Relaxed surfaces of Ba2Sn (Pnma)

Miller indices refer to the conventional cell with roughly a = 8.6 Å, b = 5.7 Å, c = 10.6 Å. A slab's termination, or an adsorbate's site, needn't be the most stable one. Unless it was free, the lattice is the bulk crystal's, which may come from another functional.

A (111) slab (24 Ba and 12 Sn atoms), relaxed in r2SCAN+rVV10:
36
Lattice="10.3372 0 0 3.0896 11.6119 0 0 0 28.8767" pbc="T T F"
Ba 4.167 4.795 8.396
Ba 5.605 1.136 8.705
Ba 5.818 10.059 8.658
Sn 2.388 1.828 9.747
Sn 3.49 7.779 9.841
Ba 12.191 10.861 10.149
Ba 10.405 6.632 10.171
Sn 6.951 3.828 10.443
Sn 8.761 9.738 10.571
Ba 6.58 7.082 11.499
Ba 10 2.908 11.808
Ba 3.527 4.108 12.139
Ba 6.16 1.059 12.419
Ba 5.545 11.226 12.776
Ba 2.738 8.258 13.107
Sn 9.3 0.007 13.772
Sn 10.736 5.709 13.87
Ba 9.172 8.963 14.189
Ba 7.344 4.577 14.688
Sn 5.78 7.831 15.006
Sn 4.127 1.921 15.105
Ba 3.441 5.282 15.77
Ba 0.634 2.315 16.1
Ba 7.266 0.87 16.457
Ba 2.653 9.432 16.738
Ba 6.517 10.632 17.069
Ba 9.936 6.458 17.378
Sn 7.756 3.803 18.305
Sn 9.565 9.712 18.434
Ba 4.325 2.68 18.728
Ba 6.111 6.908 18.706
Sn 2.689 5.761 19.036
Sn 0.701 0.101 19.13
Ba 7.822 0.793 20.172
Ba 10.699 3.481 20.219
Ba 12.349 8.745 20.48

A (100) slab (16 Ba and 8 Sn atoms), relaxed in r2SCAN+rVV10:
24
Lattice="5.6513 0 0 0 10.604 0 0 0 32.7625" pbc="T T F"
Ba 1.413 3.315 8.236
Ba 1.413 9.63 8.72
Sn 4.238 1.273 9.563
Sn 1.413 6.468 10.04
Ba 4.238 4.688 10.777
Ba 4.238 8.797 11.677
Ba 1.413 1.985 12.213
Ba 1.413 6.22 13.542
Sn 1.413 9.625 14.134
Sn 4.238 4.195 14.307
Ba 4.238 0.836 15.083
Ba 4.238 7.249 16.209
Ba 1.413 3.355 16.553
Ba 1.413 9.768 17.68
Sn 1.413 6.409 18.455
Sn 4.238 0.979 18.629
Ba 4.238 4.384 19.221
Ba 4.238 8.619 20.549
Ba 1.413 1.807 21.085
Ba 1.413 5.916 21.985
Sn 4.238 4.135 22.723
Sn 1.413 9.331 23.199
Ba 4.238 0.974 24.043
Ba 4.238 7.289 24.527

A (011) slab (24 Ba and 12 Sn atoms), relaxed in r2SCAN+rVV10:
36
Lattice="8.6556 0 0 0 12.0159 0 0 0 30.076" pbc="T T F"
Ba 0.732 0.145 8.298
Ba 3.596 6.153 8.298
Ba 5.918 2.847 9.072
Ba 7.065 8.855 9.072
Sn 2.366 3.007 9.484
Sn 1.962 9.015 9.484
Sn 6.166 5.899 10.742
Sn 6.817 11.907 10.742
Ba 0.979 5.926 10.84
Ba 3.349 11.933 10.84
Ba 0.025 2.36 12.344
Ba 4.303 8.368 12.344
Ba 4.157 3.709 12.822
Ba 0.17 9.716 12.822
Ba 5.787 0.128 14.154
Ba 7.197 6.135 14.154
Sn 2.274 0.255 14.284
Sn 2.054 6.263 14.284
Sn 6.602 3.095 15.792
Sn 6.382 9.103 15.792
Ba 1.459 3.223 15.922
Ba 2.869 9.23 15.922
Ba 4.498 5.649 17.254
Ba 8.485 11.657 17.254
Ba 4.352 0.99 17.732
Ba 8.631 6.997 17.732
Ba 7.677 3.432 19.236
Ba 5.306 9.44 19.236
Sn 2.49 3.459 19.334
Sn 1.838 9.467 19.334
Sn 6.693 0.343 20.592
Sn 6.29 6.351 20.592
Ba 1.59 0.503 21.004
Ba 2.738 6.511 21.004
Ba 5.06 3.205 21.778
Ba 7.923 9.213 21.778
